Relaxed structures from a DFT study of these cases:
- a Si vacancy near the interface of nitrided SiO2 on 4H-SiC(11-20)
- a Si vacancy with added 4 H near the interface of nitrided SiO2 on 4H-SiC(11-20)

They can include metastable forms and reference structures, such as a clean host or a free molecule. Learned potentials proposed many of the starting structures, and made any amorphous part.

A periodic cell (C68H4N12O60Si106, charge +2), relaxed in r2SCAN:
250
Lattice="10.6618 0 0 0 10.0772 0 0.2082 1.0451 27.3764" pbc="T T T"
Si 2.635 0.175 0.592
C 2.726 2.135 0.564
Si 0.952 2.886 0.63
Si 8.019 0.405 0.72
Si 9.953 5.39 0.678
Si 6.2 7.82 0.71
C 6.305 9.693 0.704
Si 6.27 2.858 0.78
Si 4.588 5.29 0.776
Si 0.935 7.847 0.768
N 7.854 2.155 0.916
N 0.877 4.647 0.861
N 6.212 4.61 0.907
N 4.626 7.041 0.918
N 10.01 7.139 0.909
N 1.006 9.609 0.857
C 0.043 2.133 2.137
C 8.934 4.673 2.131
C 3.619 9.664 2.133
Si 0.074 0.244 2.166
Si 5.376 0.268 2.195
Si 3.583 2.748 2.197
Si 8.914 2.783 2.172
C 3.583 4.646 2.227
Si 1.82 5.278 2.201
Si 7.165 5.29 2.199
C 1.873 7.159 2.228
C 7.203 7.177 2.166
Si 3.644 7.758 2.207
Si 8.978 7.804 2.18
C 8.962 9.705 2.162
C 5.349 2.151 2.251
Si 2.719 0.223 3.704
Si 8.069 0.253 3.727
C 2.695 2.122 3.734
Si 0.919 2.756 3.716
Si 9.82 5.287 3.723
Si 6.296 7.804 3.736
C 0.939 9.691 3.746
C 6.287 9.695 3.735
C 8.064 2.155 3.756
Si 6.272 2.772 3.76
C 0.933 4.649 3.756
C 6.283 4.666 3.771
Si 4.493 5.278 3.76
C 4.516 7.179 3.778
C 9.828 7.188 3.76
Si 0.955 7.799 3.751
Si 0.059 0.245 5.275
Si 5.395 0.244 5.264
C 0.05 2.138 5.283
C 5.381 2.139 5.299
Si 3.6 2.755 5.271
Si 8.939 2.767 5.283
C 3.601 4.645 5.302
C 8.936 4.656 5.283
Si 1.823 5.276 5.282
Si 7.162 5.288 5.292
C 1.838 7.174 5.299
C 7.171 7.182 5.3
Si 3.615 7.802 5.287
Si 8.945 7.806 5.284
C 3.615 9.69 5.272
C 8.945 9.693 5.283
C 2.716 2.137 6.832
C 8.047 2.142 6.836
Si 0.939 2.76 6.811
Si 6.27 2.768 6.821
C 0.936 4.649 6.833
C 6.269 4.657 6.845
Si 4.491 5.276 6.826
Si 9.824 5.283 6.813
C 4.5 7.174 6.847
C 9.828 7.178 6.837
Si 0.942 7.801 6.813
Si 6.276 7.806 6.826
C 0.948 9.688 6.833
C 6.278 9.693 6.819
Si 2.72 10.323 6.802
Si 8.056 10.327 6.808
Si 3.597 7.808 8.345
Si 5.391 10.334 8.333
C 5.381 2.15 8.371
C 10.713 2.136 8.368
Si 3.603 2.76 8.364
Si 8.936 2.762 8.36
C 3.597 4.649 8.38
C 8.929 4.651 8.368
Si 1.818 5.274 8.357
Si 7.157 5.284 8.368
C 1.828 7.173 8.368
C 7.163 7.178 8.4
Si 8.936 7.807 8.351
C 3.615 9.691 8.365
C 8.949 9.691 8.362
Si 10.723 10.324 8.359
C 2.714 2.134 9.935
C 8.044 2.143 9.918
Si 0.925 2.751 9.903
Si 6.268 2.761 9.901
C 0.92 4.641 9.905
C 6.266 4.673 9.932
Si 4.485 5.266 9.903
Si 9.803 5.267 9.899
C 4.511 7.166 9.931
C 9.813 7.168 9.906
Si 0.935 7.803 9.877
Si 6.275 7.838 9.909
C 0.957 9.685 9.929
C 6.29 9.699 9.865
Si 2.726 10.319 9.889
Si 8.072 10.331 9.883
Si 3.525 7.822 11.318
C 5.39 2.111 11.444
Si 1.803 5.243 11.431
C 1.818 7.159 11.426
Si 9.021 7.836 11.444
C 8.969 9.705 11.436
Si 5.441 10.264 11.401
C 10.701 2.134 11.452
Si 3.593 2.738 11.481
Si 8.912 2.754 11.46
C 3.597 4.661 11.454
C 8.897 4.66 11.463
Si 7.123 5.3 11.479
C 3.636 9.666 11.472
Si 10.744 10.321 11.475
C 7.094 7.273 11.569
C 6.806 7.953 12.858
C 6.4 9.457 12.901
C 8.001 2.126 13.043
Si 0.885 2.71 13.021
Si 6.23 2.746 12.994
C 0.91 4.609 12.981
C 6.201 4.689 13.027
Si 4.399 5.28 13.04
Si 9.831 5.283 12.967
C 9.891 7.181 12.979
Si 0.995 7.793 12.993
Si 2.724 10.299 13.018
Si 8.133 10.309 12.999
C 2.668 2.106 13.063
C 0.967 9.675 13.096
N 7.285 7.308 14.015
N 5.239 2.022 14.243
N 2.017 7.053 14.23
N 10.563 2.029 14.339
N 3.448 4.566 14.338
N 9.046 9.626 14.347
Si 1.831 5.317 14.436
Si 7.204 5.454 14.391
Si 3.611 7.668 14.437
Si 8.948 7.897 14.431
C 3.734 9.541 14.401
Si 5.432 10.311 14.353
Si 3.653 2.79 14.503
C 8.943 4.703 14.528
Si 8.966 2.781 14.551
Si 10.636 10.361 14.601
H 3.276 9.797 15.372
O 6.435 10.023 15.555
O 0.833 5.19 15.727
H 8.385 2.297 15.818
O 6.458 5.201 15.781
O 9.492 7.125 15.755
O 4.266 7.217 15.833
Si 9.891 5.518 15.938
O 3.181 2.452 16.026
O 0.477 9.893 16.089
O 4.174 4.647 17.068
Si 5.737 5.076 17.222
Si 6.391 9.974 17.157
Si 3.352 3.3 17.437
O 9.457 5.076 17.416
Si 4.599 7.572 17.405
O 5.079 9.106 17.513
O 7.745 9.287 17.62
O 6.371 1.388 17.705
Si 0.534 9.996 17.746
O 5.773 6.558 17.854
O 0.351 1.475 18.09
O 1.902 3.569 18.056
O 6.462 3.963 18.118
O 3.303 7.347 18.322
O 1.963 9.514 18.318
O 4.249 2.531 18.543
O 10.075 9.137 18.545
Si 5.868 2.559 18.679
Si 0.92 2.676 19.002
Si 9.827 5.036 19.003
Si 8.53 9.266 19.035
O 0.393 6.058 19.293
Si 2.736 8.495 19.326
O 10.292 3.549 19.411
O 7.884 8.02 19.822
O 8.581 5.492 19.929
O 8.294 10.594 19.932
O 4.021 9.174 20.023
O 6.384 2.351 20.169
O 1.772 2.169 20.263
O 1.783 7.889 20.477
Si 0.648 6.777 20.735
Si 8.421 6.864 20.808
Si 7.231 1.209 20.955
O 9.898 7.402 21.238
Si 4.579 9.74 21.437
O 6.152 10.156 21.408
O 3.724 0.995 21.703
Si 2.344 1.812 21.724
O 1.027 5.686 21.87
O 8.058 1.953 22.127
O 7.46 6.63 22.066
O 1.183 0.951 22.462
O 4.321 8.592 22.541
O 2.689 3.122 22.614
O 9.687 4.098 22.633
O 7.005 4.212 22.945
Si 8.329 3.271 23.045
Si 0.186 5.135 23.151
Si 6.834 5.784 23.317
O 5.3 6.301 23.573
Si 4.949 7.882 23.849
O 10.182 6.34 23.969
O 6.405 8.528 24.063
Si 1.029 10.832 24.062
Si 2.338 3.372 24.176
O 1.23 4.528 24.213
O 10.142 10.712 24.436
O 1.915 9.576 24.521
O 8.593 2.784 24.574
O 7.691 5.969 24.689
O 1.66 2.047 24.81
O 7.572 10.517 25.033
O 3.614 3.736 25.084
Si 9.105 6.646 25.113
O 4.019 8.224 25.144
O 8.899 8.246 25.05
Si 8.906 1.329 25.195
Si 7.446 8.926 25.202
Si 2.856 9.169 25.767
Si 4.049 3.994 26.611
O 9.546 6.117 26.583
O 6.922 8.392 26.634
O 3.396 10.49 26.619
O 9.185 1.322 26.786
O 5.6 3.476 26.835
H 0.411 3.619 26.778
O 4.113 5.622 26.849
O 1.895 8.368 26.802
H 5.974 11.082 27.187

A periodic cell (C68H4N12O60Si106, charge +2), relaxed in r2SCAN:
250
Lattice="10.6618 0 0 0 10.0772 0 0.2082 1.0451 27.3764" pbc="T T T"
Si 2.627 0.178 0.585
C 2.719 2.139 0.56
Si 0.944 2.89 0.628
Si 8.011 0.412 0.715
Si 9.942 5.394 0.675
Si 6.191 7.826 0.707
C 6.296 9.7 0.702
Si 6.263 2.865 0.779
Si 4.58 5.296 0.772
Si 0.927 7.849 0.765
N 7.846 2.161 0.916
N 6.203 4.617 0.907
N 0.867 4.651 0.86
N 4.617 7.047 0.914
N 10.001 7.144 0.908
N 0.999 9.613 0.856
C 0.035 2.139 2.136
C 8.926 4.679 2.131
C 3.609 9.67 2.132
Si 0.065 0.251 2.163
Si 5.366 0.276 2.192
Si 3.574 2.755 2.194
Si 8.905 2.789 2.172
C 3.574 4.653 2.223
Si 1.81 5.284 2.2
Si 7.157 5.297 2.198
C 1.863 7.165 2.228
C 7.193 7.184 2.165
Si 3.634 7.765 2.202
Si 8.969 7.81 2.179
C 8.953 9.711 2.16
C 5.34 2.159 2.251
Si 2.708 0.232 3.7
Si 8.06 0.261 3.727
C 2.685 2.13 3.731
Si 0.909 2.764 3.717
Si 9.81 5.294 3.724
Si 0.944 7.806 3.75
Si 6.285 7.812 3.732
C 0.928 9.698 3.746
C 6.276 9.703 3.735
C 8.055 2.163 3.757
Si 6.263 2.78 3.76
C 0.924 4.656 3.755
C 6.275 4.674 3.771
Si 4.483 5.285 3.757
C 4.505 7.187 3.773
C 9.817 7.195 3.761
Si 0.047 0.254 5.275
Si 5.381 0.256 5.262
C 0.04 2.146 5.283
C 5.372 2.149 5.299
Si 3.589 2.765 5.269
Si 8.928 2.775 5.287
C 3.592 4.654 5.297
C 8.927 4.664 5.285
Si 1.813 5.284 5.283
Si 7.153 5.295 5.294
C 1.825 7.183 5.299
C 7.16 7.19 5.299
Si 3.602 7.812 5.279
Si 8.936 7.814 5.287
C 3.602 9.699 5.271
C 8.932 9.701 5.285
Si 2.703 0.259 6.8
C 2.705 2.148 6.829
C 8.037 2.151 6.84
Si 0.926 2.77 6.816
Si 6.262 2.779 6.823
C 0.927 4.657 6.834
C 6.263 4.668 6.847
Si 4.482 5.288 6.822
Si 9.816 5.29 6.819
C 4.484 7.187 6.837
C 9.815 7.186 6.841
Si 0.928 7.811 6.816
Si 6.256 7.818 6.815
C 0.932 9.698 6.835
C 6.263 9.702 6.822
Si 8.045 10.336 6.813
Si 3.575 7.82 8.338
Si 5.364 10.352 8.326
C 10.703 2.145 8.371
C 5.369 2.162 8.372
Si 3.588 2.778 8.364
Si 8.928 2.769 8.369
C 3.591 4.665 8.37
C 8.928 4.657 8.376
Si 1.809 5.286 8.361
Si 7.158 5.289 8.374
C 1.804 7.184 8.369
C 7.157 7.186 8.391
Si 8.933 7.813 8.365
C 3.593 9.707 8.367
C 8.929 9.698 8.368
Si 10.704 10.332 8.366
C 8.033 2.144 9.923
C 2.702 2.157 9.928
Si 0.914 2.766 9.913
Si 6.265 2.782 9.9
C 0.928 4.654 9.914
C 6.269 4.685 9.933
Si 4.487 5.29 9.887
Si 9.803 5.274 9.918
C 4.487 7.193 9.894
C 9.774 7.173 9.937
Si 0.918 7.807 9.897
Si 6.224 7.851 9.852
C 0.926 9.694 9.932
C 6.261 9.711 9.881
Si 2.691 10.344 9.893
Si 8.053 10.333 9.897
C 5.386 2.161 11.449
C 3.646 4.685 11.448
Si 1.84 5.262 11.436
C 1.841 7.174 11.415
Si 3.592 7.843 11.378
C 8.937 9.692 11.446
Si 5.349 10.348 11.362
C 10.691 2.137 11.461
Si 8.895 2.73 11.483
Si 3.584 2.78 11.472
C 8.901 4.655 11.476
Si 7.113 5.304 11.5
Si 8.938 7.83 11.488
C 3.586 9.715 11.455
Si 10.712 10.315 11.488
C 6.995 7.306 11.62
N 6.086 7.959 12.617
C 4.771 7.311 12.935
C 6.243 9.447 12.876
Si 0.887 2.705 13.036
Si 6.274 2.755 13.019
C 0.966 4.614 12.988
Si 9.874 5.245 12.977
Si 4.568 5.31 12.987
C 9.883 7.128 12.976
Si 1.018 7.782 12.983
Si 8.067 10.188 13.021
Si 2.686 10.346 13.022
C 7.996 2.046 13.068
C 2.669 2.148 13.051
C 6.327 4.68 13.08
C 0.94 9.658 13.087
N 5.242 2.071 14.248
N 2.159 7.079 14.157
N 10.568 1.946 14.332
N 3.577 4.636 14.287
Si 1.963 5.355 14.401
N 8.99 9.467 14.353
Si 5.331 10.379 14.367
Si 3.675 2.864 14.474
Si 7.383 5.43 14.528
Si 8.936 7.673 14.506
Si 3.691 7.855 14.468
C 3.631 9.692 14.493
Si 8.996 2.703 14.572
C 9.082 4.603 14.575
Si 10.586 10.271 14.593
H 3.138 10.031 15.414
O 6.396 10.013 15.507
O 1.029 5.147 15.73
H 8.408 2.219 15.837
O 6.523 5.061 15.836
O 9.773 7.053 15.786
O 4.329 7.322 15.85
O 3.159 2.547 15.985
Si 10.084 5.432 15.96
O 0.445 9.85 16.086
O 4.194 4.686 17.106
Si 6.441 10.009 17.119
Si 5.769 5.076 17.262
Si 3.363 3.33 17.423
O 9.615 4.965 17.421
Si 4.669 7.615 17.424
O 6.445 1.438 17.639
O 5.157 9.147 17.576
O 7.806 9.323 17.562
Si 0.546 9.969 17.734
O 5.849 6.584 17.822
O 0.394 1.452 18.086
O 1.928 3.565 18.088
O 6.453 3.99 18.222
O 1.982 9.473 18.275
O 3.398 7.361 18.371
O 4.267 2.489 18.471
O 10.101 9.121 18.563
Si 5.878 2.542 18.664
Si 0.972 2.634 19.021
Si 9.909 4.983 19.023
Si 8.545 9.247 19.005
O 0.457 6.023 19.313
Si 2.762 8.508 19.33
O 10.36 3.505 19.487
O 7.896 7.979 19.756
O 8.632 5.462 19.898
O 8.286 10.554 19.926
O 3.999 9.254 20.044
O 6.344 2.27 20.16
O 1.849 2.092 20.253
O 1.801 7.9 20.476
Si 0.675 6.78 20.739
Si 8.44 6.84 20.762
Si 7.233 1.172 20.955
O 9.907 7.394 21.208
Si 4.589 9.742 21.471
O 6.173 10.119 21.452
Si 2.37 1.795 21.744
O 3.764 1.001 21.814
O 1.05 5.709 21.896
O 7.469 6.613 22.02
O 8.073 1.953 22.097
O 1.19 0.943 22.465
O 4.316 8.559 22.535
O 2.665 3.135 22.609
O 9.694 4.111 22.629
O 7.013 4.204 22.92
Si 8.34 3.268 23.021
Si 0.194 5.144 23.158
Si 6.847 5.779 23.283
O 5.313 6.288 23.558
Si 4.949 7.863 23.846
O 10.196 6.354 23.975
O 6.399 8.519 24.064
Si 1.032 10.825 24.064
Si 2.33 3.371 24.176
O 1.219 4.524 24.231
O 10.145 10.706 24.441
O 1.915 9.568 24.524
O 8.596 2.777 24.552
O 7.702 5.967 24.658
O 1.665 2.041 24.811
O 7.568 10.516 25.025
O 3.611 3.736 25.08
Si 9.104 6.649 25.106
O 4.018 8.209 25.143
O 8.894 8.248 25.054
Si 8.903 1.328 25.185
Si 7.44 8.926 25.198
Si 2.857 9.16 25.766
Si 4.043 3.998 26.605
O 9.532 6.119 26.583
O 6.916 8.397 26.633
O 3.393 10.484 26.62
O 9.173 1.33 26.78
O 5.594 3.48 26.835
H 0.402 3.621 26.777
O 4.106 5.625 26.846
O 1.892 8.366 26.805
H 5.966 11.088 27.185

A periodic cell (C68H4N12O60Si106, charge +2), relaxed in r2SCAN:
250
Lattice="10.6618 0 0 0 10.0772 0 0.2082 1.0451 27.3764" pbc="T T T"
Si 2.637 0.165 0.593
C 2.728 2.123 0.563
Si 0.954 2.871 0.628
Si 8.022 0.39 0.718
Si 9.955 5.378 0.668
Si 6.198 7.807 0.703
C 6.307 9.679 0.704
Si 6.271 2.843 0.773
Si 4.591 5.277 0.77
Si 0.939 7.835 0.764
N 7.856 2.14 0.911
N 0.879 4.633 0.853
N 6.215 4.595 0.897
N 4.628 7.027 0.916
N 10.016 7.126 0.902
N 1.01 9.596 0.857
C 0.046 2.117 2.135
C 8.94 4.657 2.121
C 3.622 9.648 2.132
Si 0.078 0.229 2.165
Si 5.379 0.253 2.195
C 5.352 2.135 2.246
Si 3.587 2.733 2.194
Si 8.917 2.767 2.166
C 3.587 4.63 2.221
Si 1.825 5.262 2.194
Si 7.17 5.273 2.187
C 1.878 7.143 2.221
C 7.209 7.16 2.154
Si 3.648 7.743 2.204
Si 8.984 7.789 2.172
C 8.966 9.689 2.158
Si 2.724 0.206 3.705
Si 8.074 0.235 3.724
C 2.7 2.105 3.731
Si 0.924 2.739 3.713
C 0.94 4.632 3.749
Si 9.828 5.269 3.712
C 9.836 7.17 3.749
Si 0.963 7.781 3.746
Si 6.303 7.785 3.723
C 0.944 9.673 3.745
C 6.292 9.677 3.735
C 8.069 2.137 3.751
Si 6.277 2.753 3.753
C 6.289 4.646 3.758
Si 4.5 5.261 3.753
C 4.523 7.162 3.773
Si 0.066 0.226 5.275
Si 5.397 0.224 5.265
C 0.057 2.119 5.28
C 5.386 2.117 5.292
Si 3.605 2.735 5.268
Si 8.946 2.746 5.277
C 3.61 4.626 5.295
C 8.946 4.635 5.272
Si 1.834 5.258 5.275
Si 7.171 5.264 5.275
C 1.851 7.155 5.293
C 7.184 7.16 5.282
Si 3.626 7.783 5.285
Si 8.959 7.786 5.272
C 3.619 9.67 5.275
C 8.951 9.673 5.28
C 2.723 2.117 6.83
C 8.053 2.118 6.829
Si 0.946 2.741 6.809
Si 6.276 2.737 6.812
C 0.951 4.63 6.828
C 6.278 4.627 6.823
Si 4.502 5.257 6.818
Si 9.841 5.261 6.798
C 4.514 7.156 6.844
C 9.852 7.155 6.818
Si 0.966 7.782 6.813
Si 6.284 7.784 6.797
C 0.954 9.669 6.836
C 6.282 9.667 6.827
Si 2.727 10.302 6.81
Si 8.061 10.304 6.805
Si 7.177 5.245 8.329
C 7.198 7.14 8.35
Si 8.971 7.784 8.326
Si 5.386 10.291 8.348
C 5.384 2.109 8.366
C 10.719 2.117 8.365
Si 3.604 2.741 8.364
Si 8.943 2.735 8.351
C 3.615 4.632 8.371
C 8.948 4.623 8.353
Si 1.838 5.258 8.353
C 1.859 7.155 8.368
Si 3.63 7.788 8.364
C 3.612 9.672 8.381
C 8.947 9.667 8.361
Si 0.063 10.303 8.363
Si 6.305 7.767 9.834
C 2.712 2.132 9.931
C 8.041 2.11 9.905
Si 0.929 2.739 9.902
Si 6.266 2.717 9.889
C 0.949 4.629 9.905
C 6.271 4.63 9.878
Si 9.841 5.245 9.873
Si 4.494 5.26 9.897
C 9.86 7.142 9.87
Si 0.99 7.789 9.891
C 6.291 9.638 9.924
C 0.94 9.674 9.936
Si 2.718 10.314 9.914
Si 8.056 10.297 9.883
C 4.547 7.158 9.951
C 5.38 2.097 11.436
C 8.929 4.633 11.431
Si 7.165 5.229 11.375
Si 1.834 5.262 11.435
C 1.877 7.174 11.439
Si 9.02 7.782 11.37
C 8.894 9.65 11.443
Si 5.375 10.25 11.447
C 10.686 2.117 11.451
Si 8.902 2.712 11.451
Si 3.586 2.758 11.474
C 3.63 4.677 11.46
Si 3.673 7.825 11.483
C 3.59 9.696 11.478
Si 10.708 10.293 11.482
C 9.834 7.166 12.944
C 7.977 2.086 13.028
Si 0.868 2.727 13.023
Si 6.235 2.751 12.96
C 0.917 4.633 12.984
C 6.258 4.677 12.958
Si 4.5 5.333 13.02
Si 9.826 5.272 12.954
Si 0.999 7.806 12.971
C 6.246 9.479 13.026
Si 8.024 10.249 13.019
Si 2.683 10.353 13.026
C 2.649 2.157 13.056
C 4.738 7.286 13.098
C 0.926 9.685 13.093
C 6.103 7.963 13.356
N 7.12 7.304 14.009
N 2.059 7.118 14.205
N 10.535 2.029 14.333
N 5.221 2.143 14.251
N 3.491 4.655 14.313
N 8.987 9.612 14.346
Si 1.865 5.39 14.418
Si 7.159 5.416 14.387
Si 8.851 7.894 14.365
Si 5.31 10.461 14.43
Si 8.936 2.766 14.534
Si 3.631 2.893 14.485
C 8.919 4.701 14.512
Si 3.591 7.869 14.546
C 3.611 9.722 14.521
Si 10.584 10.354 14.592
H 3.096 10.08 15.423
O 6.345 10.103 15.593
O 6.376 5.133 15.747
O 0.827 5.274 15.692
O 9.384 7.121 15.697
H 8.35 2.295 15.804
Si 9.874 5.54 15.911
O 4.182 7.352 15.947
O 3.152 2.551 16.007
O 0.42 9.896 16.084
O 4.134 4.723 17.111
Si 5.708 5.113 17.223
Si 6.388 10.036 17.194
Si 3.33 3.356 17.438
O 9.476 5.102 17.399
Si 4.614 7.635 17.492
O 5.109 9.163 17.636
O 7.761 9.344 17.599
O 6.402 1.451 17.736
Si 0.515 9.992 17.738
O 5.82 6.606 17.81
O 0.371 1.472 18.096
O 1.881 3.598 18.067
O 6.434 4.02 18.142
O 1.944 9.459 18.265
O 4.238 2.56 18.518
O 3.384 7.356 18.482
O 10.063 9.153 18.567
Si 5.853 2.61 18.696
Si 0.916 2.685 19.008
Si 9.831 5.052 18.992
Si 8.513 9.293 19.033
O 0.394 6.07 19.305
O 10.282 3.558 19.403
Si 2.71 8.535 19.37
O 7.859 8.039 19.803
O 8.572 5.51 19.901
O 8.263 10.617 19.933
O 3.923 9.329 20.066
O 6.357 2.393 20.19
O 1.781 2.175 20.263
O 1.739 7.936 20.508
Si 0.625 6.799 20.747
Si 8.396 6.877 20.785
Si 7.211 1.242 20.96
O 9.866 7.414 21.232
O 6.13 10.194 21.419
Si 4.55 9.812 21.476
Si 2.329 1.853 21.743
O 3.735 1.078 21.814
O 1.014 5.713 21.884
O 7.432 6.634 22.039
O 8.054 1.977 22.127
O 1.17 0.97 22.459
O 4.307 8.619 22.536
O 2.617 3.188 22.613
O 9.68 4.117 22.648
O 6.996 4.225 22.951
Si 8.322 3.289 23.053
Si 10.837 5.161 23.166
Si 6.82 5.801 23.305
O 5.286 6.318 23.559
Si 4.94 7.899 23.836
O 10.166 6.376 23.963
O 6.398 8.541 24.047
Si 1.013 10.846 24.058
Si 2.304 3.402 24.188
O 1.205 4.567 24.251
O 10.124 10.719 24.423
O 1.903 9.594 24.522
O 8.582 2.794 24.581
O 7.678 5.995 24.676
O 1.632 2.067 24.807
O 7.553 10.53 25.034
O 3.599 3.735 25.082
Si 9.091 6.666 25.112
O 4.012 8.234 25.133
O 8.889 8.267 25.061
Si 8.894 1.334 25.192
Si 7.43 8.938 25.195
Si 2.849 9.176 25.76
Si 4.047 3.984 26.607
O 9.537 6.118 26.575
O 6.899 8.387 26.618
O 3.395 10.49 26.615
O 9.185 1.31 26.782
O 5.598 3.462 26.829
H 0.409 3.602 26.778
O 4.114 5.611 26.845
O 1.897 8.364 26.794
H 5.976 11.071 27.189
